Relaxed structures from a DFT study of In on Si's site at the perfect screw dislocation in Si (Fd-3m)

They can include metastable forms and reference structures, such as a clean host or a free molecule. Learned potentials proposed many of the starting structures, and made any amorphous part.

The defect in the dipole's cell (InSi575, charge -1), relaxed in r2SCAN:
576
Lattice="20.3435 -18.8596 1.9249 19.8426 18.8596 -1.9245 0 0 15.3992" pbc="T T T"
Si 28.891 9.812 -0.955
Si 13.286 8.958 -0.686
Si 26.655 9.072 -0.734
Si 13.282 6.605 -0.624
Si 15.504 9.773 -0.55
Si 24.411 13.011 -0.574
Si 17.763 5.876 -0.461
Si 24.439 5.924 -0.532
Si 19.982 6.683 -0.451
Si 19.973 9.039 -0.492
Si 22.195 9.845 -0.535
Si 15.502 12.132 -0.518
Si 22.188 12.204 -0.483
Si 17.721 12.934 -0.44
Si 17.79 3.522 -0.323
Si 17.698 15.289 -0.31
Si 19.91 16.105 -0.288
Si 13.568 -0.455 0.046
Si 15.732 0.361 -0.033
Si 39.078 0.387 0.021
Si 19.861 18.457 -0.035
Si 5.597 0.441 0.081
Si 24.648 -3.502 0.39
Si 13.503 -2.813 0.357
Si 28.781 0.537 0.392
Si 5.487 2.786 0.358
Si 34.529 3.473 0.398
Si 26.869 -2.694 0.528
Si 32.312 2.649 0.529
Si 11.318 -3.704 0.642
Si 7.719 3.509 0.607
Si 11.306 -6.022 0.718
Si 7.712 5.883 0.702
Si 29.15 -6.669 0.836
Si 30.016 6.667 0.846
Si 30.021 9.027 0.921
Si 9.054 -6.688 1.044
Si 9.927 6.651 1.049
Si 9.928 9.014 0.97
Si 31.371 -5.922 1.197
Si 27.753 3.686 1.245
Si 27.762 6.005 1.171
Si 12.166 9.749 1.198
Si 25.544 9.853 1.237
Si 31.361 -3.555 1.289
Si 12.204 2.675 1.348
Si 14.412 5.837 1.345
Si 25.543 12.216 1.3
Si 6.763 -2.665 1.378
Si 16.632 6.645 1.439
Si 23.323 6.708 1.402
Si 16.626 9.002 1.39
Si 23.317 9.065 1.372
Si 18.847 9.806 1.432
Si 14.383 12.909 1.4
Si 4.544 -3.485 1.501
Si 33.587 -2.805 1.541
Si 25.567 2.793 1.528
Si 14.426 3.481 1.49
Si 21.103 5.904 1.48
Si 18.839 12.161 1.477
Si 21.056 12.968 1.466
Si 10.285 -0.551 1.601
Si 18.913 2.735 1.636
Si 21.125 3.547 1.611
Si 21.028 15.322 1.607
Si 33.506 -0.457 1.846
Si 25.497 0.431 1.833
Si 23.331 -0.381 1.913
Si 2.205 0.418 1.911
Si 12.403 0.352 1.88
Si 18.982 0.385 1.897
Si 35.722 0.357 1.931
Si 16.777 -0.433 1.95
Si 6.679 -0.34 2.027
Si 19.161 -16.12 2.184
Si 21.371 -15.304 2.204
Si 21.279 -3.539 2.205
Si 16.83 -2.785 2.182
Si 23.489 -2.723 2.249
Si 21.351 -12.949 2.334
Si 19.09 -6.7 2.336
Si 21.308 -5.893 2.346
Si 14.618 -3.59 2.288
Si 35.66 2.703 2.272
Si 4.363 3.575 2.285
Si 16.884 -12.219 2.375
Si 23.569 -12.146 2.408
Si 16.877 -9.861 2.424
Si 23.569 -9.788 2.439
Si 19.098 -9.056 2.38
Si 14.631 -5.944 2.419
Si 14.662 -13.024 2.468
Si 25.794 -6.624 2.511
Si 10.154 -2.774 2.51
Si 12.413 -9.09 2.624
Si 25.788 -8.981 2.576
Si 12.416 -6.742 2.63
Si 28.041 -3.489 2.576
Si 31.152 3.485 2.567
Si 28.031 -5.859 2.699
Si 8.814 2.866 2.654
Si 31.15 5.849 2.701
Si 8.712 0.561 2.93
Si 28.775 0.582 2.872
Si 28.892 9.829 2.9
Si 7.934 -5.867 3.035
Si 11.061 5.846 3.042
Si 32.514 -6.762 3.117
Si 28.898 2.89 3.103
Si 26.658 9.081 3.142
Si 7.946 -3.498 3.154
Si 30.251 -2.769 3.221
Si 11.062 3.48 3.181
Si 13.288 6.623 3.23
Si 26.656 6.727 3.151
Si 13.284 8.98 3.166
Si 24.436 5.933 3.325
Si 15.506 9.778 3.301
Si 22.191 9.839 3.312
Si 15.5 12.135 3.336
Si 24.407 13.003 3.264
Si 24.451 3.578 3.449
Si 17.756 5.869 3.387
Si 19.976 6.678 3.395
Si 19.97 9.034 3.355
Si 22.186 12.196 3.364
Si 17.719 12.938 3.411
Si 34.713 -3.594 3.456
Si 3.394 -2.717 3.483
Si 15.563 2.696 3.473
Si 17.779 3.512 3.523
Si 17.695 15.294 3.546
Si 36.926 -2.787 3.56
Si 22.24 2.769 3.558
Si 19.907 16.107 3.567
Si 26.743 -0.338 3.725
Si 3.249 -0.377 3.823
Si 36.886 -0.433 3.802
Si 15.601 0.354 3.825
Si 22.275 0.417 3.82
Si 39.091 0.384 3.845
Si 19.846 18.458 3.834
Si 13.377 -0.46 3.928
Si 20.09 -0.403 3.851
Si 5.412 0.436 3.899
Si 32.5 0.355 3.876
Si 22.497 -16.092 4.102
Si 18.034 -15.345 4.143
Si 17.949 -3.571 4.122
Si 20.158 -2.755 4.099
Si 24.635 -3.486 4.238
Si 13.489 -2.804 4.207
Si 30.377 -0.548 4.152
Si 5.475 2.794 4.21
Si 18.009 -12.988 4.279
Si 24.69 -12.931 4.335
Si 20.229 -12.18 4.268
Si 20.222 -9.822 4.308
Si 22.444 -9.017 4.349
Si 15.754 -6.728 4.331
Si 22.439 -6.658 4.296
Si 17.972 -5.925 4.255
Si 34.52 3.485 4.258
Si 13.539 -12.242 4.438
Si 15.757 -9.084 4.365
Si 24.661 -5.849 4.391
Si 26.855 -2.667 4.357
Si 32.296 2.681 4.4
Si 26.912 -12.15 4.505
Si 13.538 -9.889 4.502
Si 26.913 -9.795 4.517
Si 11.258 -3.526 4.457
Si 7.659 3.684 4.493
Si 11.265 -5.901 4.555
Si 7.671 6.002 4.567
Si 29.149 -6.686 4.69
Si 30.016 6.656 4.691
Si 29.142 -9.045 4.764
Si 9.932 9.02 4.82
Si 30.018 9.018 4.766
Si 9.05 -6.668 4.902
Si 9.924 6.664 4.893
Si 31.402 -6.022 5.02
Si 27.791 5.91 5.033
Si 31.406 -3.699 5.093
Si 27.795 3.545 5.128
Si 12.166 9.76 5.062
Si 25.527 9.883 5.084
Si 6.772 -2.696 5.199
Si 12.214 2.647 5.227
Si 14.411 5.828 5.196
Si 16.627 8.999 5.241
Si 23.311 9.069 5.224
Si 25.528 12.234 5.153
Si 4.55 -3.501 5.338
Si 14.434 3.467 5.346
Si 21.095 5.909 5.33
Si 16.633 6.64 5.291
Si 23.312 6.712 5.254
Si 18.849 9.805 5.282
Si 18.843 12.162 5.325
Si 14.382 12.913 5.256
Si 21.063 12.972 5.315
Si 33.594 -2.813 5.386
Si 25.571 2.79 5.377
Si 8.693 0.532 5.452
Si 18.904 2.737 5.482
Si 21.115 3.554 5.459
Si 21.039 15.328 5.454
Si 33.656 -0.454 5.713
Si 6.575 -0.372 5.733
Si 18.957 0.384 5.723
Si 25.647 0.44 5.65
Si 16.771 -0.436 5.753
Si 23.432 -0.373 5.751
Si 2.206 0.415 5.807
Si 35.827 0.357 5.781
Si 12.301 0.323 5.876
Si 19.168 -16.125 6.03
Si 21.379 -15.314 6.05
Si 16.823 -2.786 6.023
Si 14.613 -3.595 6.133
Si 21.283 -3.532 6.057
Si 23.496 -2.717 6.106
Si 35.673 2.699 6.114
Si 4.36 3.573 6.14
Si 21.355 -12.958 6.181
Si 16.882 -12.214 6.227
Si 19.098 -9.052 6.232
Si 19.091 -6.696 6.189
Si 21.31 -5.888 6.197
Si 14.661 -13.017 6.328
Si 23.574 -12.155 6.257
Si 16.877 -9.856 6.276
Si 23.566 -9.799 6.288
Si 14.631 -5.949 6.26
Si 12.407 -9.089 6.445
Si 25.793 -9.017 6.42
Si 12.408 -6.732 6.432
Si 25.786 -6.654 6.354
Si 28.006 -3.506 6.4
Si 8.823 2.754 6.361
Si 31.119 3.481 6.441
Si 28.011 -5.872 6.542
Si 10.164 -2.882 6.504
Si 31.132 5.85 6.557
Si 30.349 -0.579 6.673
Si 28.889 9.818 6.745
Si 10.268 -0.577 6.781
Si 7.917 -5.861 6.894
Si 30.253 -2.891 6.938
Si 11.043 5.845 6.886
Si 32.511 -6.752 6.995
Si 7.916 -3.496 7.033
Si 11.031 3.477 7.004
Si 26.641 6.752 6.953
Si 13.285 8.964 7.013
Si 26.649 9.093 6.964
Si 28.893 2.785 7.06
Si 13.281 6.609 7.076
Si 24.411 13.011 7.128
Si 17.764 5.876 7.24
Si 24.434 5.932 7.167
Si 19.973 9.04 7.209
Si 15.504 9.773 7.15
Si 22.195 9.846 7.166
Si 15.501 12.132 7.185
Si 22.188 12.204 7.219
Si 34.704 -3.59 7.315
Si 3.414 -2.72 7.327
Si 15.582 2.704 7.333
Si 24.447 3.577 7.297
Si 19.982 6.684 7.251
Si 17.72 12.934 7.259
Si 36.919 -2.786 7.416
Si 22.234 2.77 7.399
Si 17.791 3.522 7.379
Si 17.698 15.289 7.393
Si 19.91 16.105 7.412
Si 32.388 0.318 7.589
Si 22.261 0.416 7.624
Si 13.57 -0.453 7.748
Si 3.375 -0.376 7.683
Si 20.063 -0.403 7.677
Si 26.624 -0.387 7.674
Si 36.891 -0.435 7.684
Si 15.734 0.362 7.67
Si 39.075 0.385 7.707
Si 19.852 18.457 7.66
Si 5.599 0.441 7.782
Si 20.151 -2.753 7.946
Si 28.724 0.56 7.924
Si 22.492 -16.092 7.963
Si 18.04 -15.342 7.988
Si 17.941 -3.566 7.97
Si 18.013 -12.987 8.125
Si 20.23 -12.182 8.113
Si 22.434 -6.667 8.145
Si 17.965 -5.922 8.104
Si 24.633 -3.509 8.086
Si 13.504 -2.812 8.058
Si 5.488 2.785 8.059
Si 34.52 3.467 8.095
Si 24.691 -12.932 8.194
Si 20.222 -9.826 8.155
Si 15.751 -9.083 8.216
Si 22.442 -9.023 8.196
Si 15.746 -6.726 8.183
Si 24.654 -5.869 8.237
Si 26.849 -2.709 8.226
Si 32.299 2.646 8.221
Si 13.523 -12.231 8.291
Si 13.523 -9.866 8.35
Si 11.319 -3.701 8.342
Si 7.719 3.509 8.307
Si 26.906 -12.132 8.403
Si 26.908 -9.783 8.395
Si 11.307 -6.02 8.418
Si 7.712 5.883 8.403
Si 29.145 -6.679 8.534
Si 30.015 6.673 8.548
Si 29.145 -9.041 8.614
Si 30.022 9.031 8.621
Si 9.055 -6.684 8.744
Si 9.927 6.653 8.749
Si 9.927 9.017 8.671
Si 31.372 -5.932 8.865
Si 27.74 3.722 8.933
Si 27.754 6.032 8.857
Si 12.162 9.763 8.895
Si 25.545 9.854 8.944
Si 31.357 -3.578 8.962
Si 12.204 2.677 9.049
Si 14.41 5.843 9.047
Si 25.544 12.217 9.004
Si 6.763 -2.665 9.079
Si 16.632 6.646 9.14
Si 23.324 6.709 9.106
Si 16.625 9.003 9.092
Si 23.318 9.066 9.075
Si 18.846 9.807 9.134
Si 14.377 12.917 9.098
Si 4.544 -3.486 9.202
Si 33.574 -2.8 9.24
Si 25.567 2.793 9.22
Si 14.426 3.485 9.192
Si 21.104 5.904 9.183
Si 18.837 12.163 9.178
Si 21.055 12.969 9.167
Si 10.285 -0.55 9.302
Si 18.916 2.736 9.338
Si 21.127 3.548 9.315
Si 21.027 15.323 9.308
Si 33.502 -0.448 9.524
Si 25.47 0.429 9.514
Si 23.31 -0.383 9.598
Si 2.198 0.416 9.609
Si 12.404 0.353 9.582
Si 18.985 0.385 9.603
Si 35.718 0.357 9.604
Si 16.78 -0.432 9.654
Si 6.678 -0.34 9.729
Si 19.16 -16.123 9.882
Si 21.369 -15.308 9.902
Si 21.279 -3.54 9.905
Si 16.832 -2.785 9.884
Si 23.488 -2.723 9.949
Si 21.347 -12.955 10.032
Si 19.089 -6.701 10.036
Si 21.306 -5.894 10.046
Si 14.62 -3.589 9.988
Si 35.657 2.705 9.97
Si 4.362 3.574 9.985
Si 16.88 -12.222 10.074
Si 23.563 -12.155 10.107
Si 16.875 -9.863 10.123
Si 23.559 -9.801 10.138
Si 19.096 -9.058 10.08
Si 14.632 -5.943 10.119
Si 14.656 -13.028 10.167
Si 25.774 -6.654 10.208
Si 10.154 -2.773 10.211
Si 12.414 -9.088 10.323
Si 25.775 -9.002 10.276
Si 12.417 -6.741 10.329
Si 28.01 -3.55 10.257
Si 31.15 3.477 10.263
Si 28.001 -5.897 10.392
Si 28.694 0.629 10.367
Si 8.814 2.867 10.354
Si 31.153 5.842 10.396
Si 8.711 0.562 10.631
Si 28.894 9.826 10.602
Si 7.934 -5.867 10.737
Si 11.06 5.849 10.743
Si 32.505 -6.746 10.815
Si 28.887 2.89 10.761
Si 26.662 9.073 10.847
Si 7.946 -3.498 10.855
Si 30.21 -2.885 10.856
Si 11.061 3.483 10.882
Si 13.285 6.633 10.93
Si 26.665 6.716 10.859
Si 13.278 8.994 10.868
Si 24.441 5.929 11.026
Si 15.504 9.783 11.001
Si 22.191 9.839 11.014
Si 15.495 12.14 11.034
Si 24.407 13.001 10.967
Si 24.46 3.574 11.149
Si 17.757 5.869 11.087
Si 19.977 6.677 11.097
Si 19.97 9.034 11.056
Si 22.186 12.196 11.065
Si 17.715 12.943 11.111
Si 34.704 -3.586 11.157
Si 3.393 -2.717 11.184
Si 15.565 2.696 11.173
Si 17.78 3.512 11.224
Si 17.69 15.299 11.245
Si 36.919 -2.783 11.257
Si 22.248 2.766 11.259
Si 19.903 16.109 11.267
Si 26.741 -0.328 11.37
Si 3.243 -0.377 11.523
Si 36.871 -0.429 11.496
Si 15.604 0.354 11.528
Si 22.293 0.415 11.525
Si 39.079 0.384 11.54
Si 19.835 18.459 11.534
Si 13.379 -0.461 11.629
Si 20.102 -0.401 11.556
Si 5.408 0.436 11.599
Si 32.635 0.432 11.566
Si 22.495 -16.094 11.802
Si 18.031 -15.345 11.839
Si 17.953 -3.569 11.823
Si 20.164 -2.754 11.801
Si 24.652 -3.479 11.933
Si 13.49 -2.805 11.907
In 30.331 -0.512 11.905
Si 5.474 2.795 11.91
Si 18.01 -12.987 11.977
Si 24.688 -12.932 12.035
Si 20.229 -12.179 11.966
Si 20.223 -9.821 12.007
Si 22.445 -9.015 12.048
Si 15.756 -6.726 12.031
Si 22.442 -6.655 11.996
Si 17.974 -5.924 11.955
Si 26.875 -2.654 12.04
Si 34.54 3.523 11.957
Si 13.54 -12.241 12.139
Si 15.758 -9.082 12.064
Si 24.665 -5.846 12.088
Si 32.338 2.715 12.089
Si 26.911 -12.151 12.206
Si 13.539 -9.889 12.2
Si 26.912 -9.797 12.218
Si 11.258 -3.528 12.157
Si 7.659 3.684 12.194
Si 11.266 -5.902 12.255
Si 7.671 6.003 12.269
Si 29.147 -6.684 12.388
Si 30.023 6.645 12.39
Si 29.141 -9.042 12.465
Si 9.931 9.025 12.522
Si 30.02 9.009 12.466
Si 9.051 -6.67 12.603
Si 9.923 6.667 12.595
Si 31.401 -6.018 12.732
Si 27.808 5.873 12.735
Si 31.382 -3.698 12.78
Si 27.819 3.495 12.834
Si 12.163 9.769 12.773
Si 25.53 9.874 12.788
Si 6.772 -2.696 12.899
Si 12.214 2.647 12.926
Si 14.41 5.83 12.893
Si 16.626 9 12.939
Si 23.313 9.065 12.924
Si 25.53 12.227 12.855
Si 4.55 -3.502 13.04
Si 14.433 3.468 13.044
Si 21.098 5.906 13.03
Si 16.631 6.641 12.989
Si 23.316 6.708 12.954
Si 18.848 9.806 12.981
Si 18.841 12.164 13.023
Si 14.38 12.919 12.956
Si 21.062 12.973 13.014
Si 33.574 -2.799 13.077
Si 25.584 2.784 13.077
Si 8.691 0.531 13.151
Si 18.908 2.736 13.182
Si 21.12 3.55 13.159
Si 21.038 15.33 13.153
Si 25.7 0.44 13.344
Si 6.572 -0.372 13.432
Si 33.677 -0.439 13.419
Si 18.966 0.384 13.426
Si 16.778 -0.437 13.455
Si 23.472 -0.372 13.454
Si 2.198 0.416 13.507
Si 35.842 0.356 13.498
Si 12.299 0.322 13.575
Si 19.164 -16.125 13.727
Si 21.376 -15.314 13.748
Si 16.825 -2.787 13.723
Si 14.615 -3.596 13.833
Si 21.295 -3.527 13.758
Si 23.513 -2.715 13.804
Si 35.676 2.702 13.812
Si 4.358 3.575 13.84
Si 21.355 -12.957 13.88
Si 16.897 -12.195 13.926
Si 19.106 -9.042 13.933
Si 19.098 -6.688 13.89
Si 21.317 -5.882 13.898
Si 14.681 -12.99 14.029
Si 23.574 -12.153 13.957
Si 16.887 -9.843 13.976
Si 23.569 -9.796 13.987
Si 14.631 -5.95 13.96
Si 12.407 -9.092 14.145
Si 25.795 -9.011 14.119
Si 12.408 -6.735 14.131
Si 25.793 -6.647 14.053
Si 28.023 -3.49 14.097
Si 8.822 2.753 14.061
Si 31.135 3.468 14.139
Si 28.019 -5.858 14.241
Si 10.163 -2.884 14.203
Si 31.139 5.84 14.257
Si 10.266 -0.579 14.479
Si 30.372 -0.569 14.548
Si 7.917 -5.863 14.594
Si 11.043 5.844 14.585
Si 32.507 -6.739 14.71
Si 7.916 -3.498 14.733
Si 30.268 -2.885 14.663
Si 11.03 3.476 14.704
Si 26.655 6.723 14.656
Si 28.923 2.736 14.79
Si 34.698 -3.583 14.999
Si 3.413 -2.718 15.026
Si 15.581 2.702 15.03
Si 24.453 3.568 14.995
Si 36.914 -2.782 15.116
Si 22.239 2.766 15.1
Si 32.421 0.32 15.322
Si 22.288 0.412 15.326
Si 3.373 -0.375 15.381
Si 20.081 -0.403 15.379
Si 26.677 -0.369 15.404
Si 36.895 -0.432 15.401
Si 20.156 -2.753 15.645
Si 22.49 -16.09 15.662
Si 18.042 -15.338 15.688
Si 17.944 -3.564 15.67
Si 18.017 -12.983 15.825
Si 20.234 -12.177 15.814
Si 22.441 -6.661 15.846
Si 17.966 -5.92 15.804
Si 24.691 -12.929 15.894
Si 20.226 -9.822 15.855
Si 15.753 -9.081 15.916
Si 22.447 -9.017 15.897
Si 15.747 -6.724 15.883
Si 24.664 -5.86 15.937
Si 13.528 -12.229 15.992
Si 26.906 -12.128 16.103
Si 13.524 -9.866 16.051
Si 26.911 -9.777 16.095
Si 29.147 -9.033 16.317
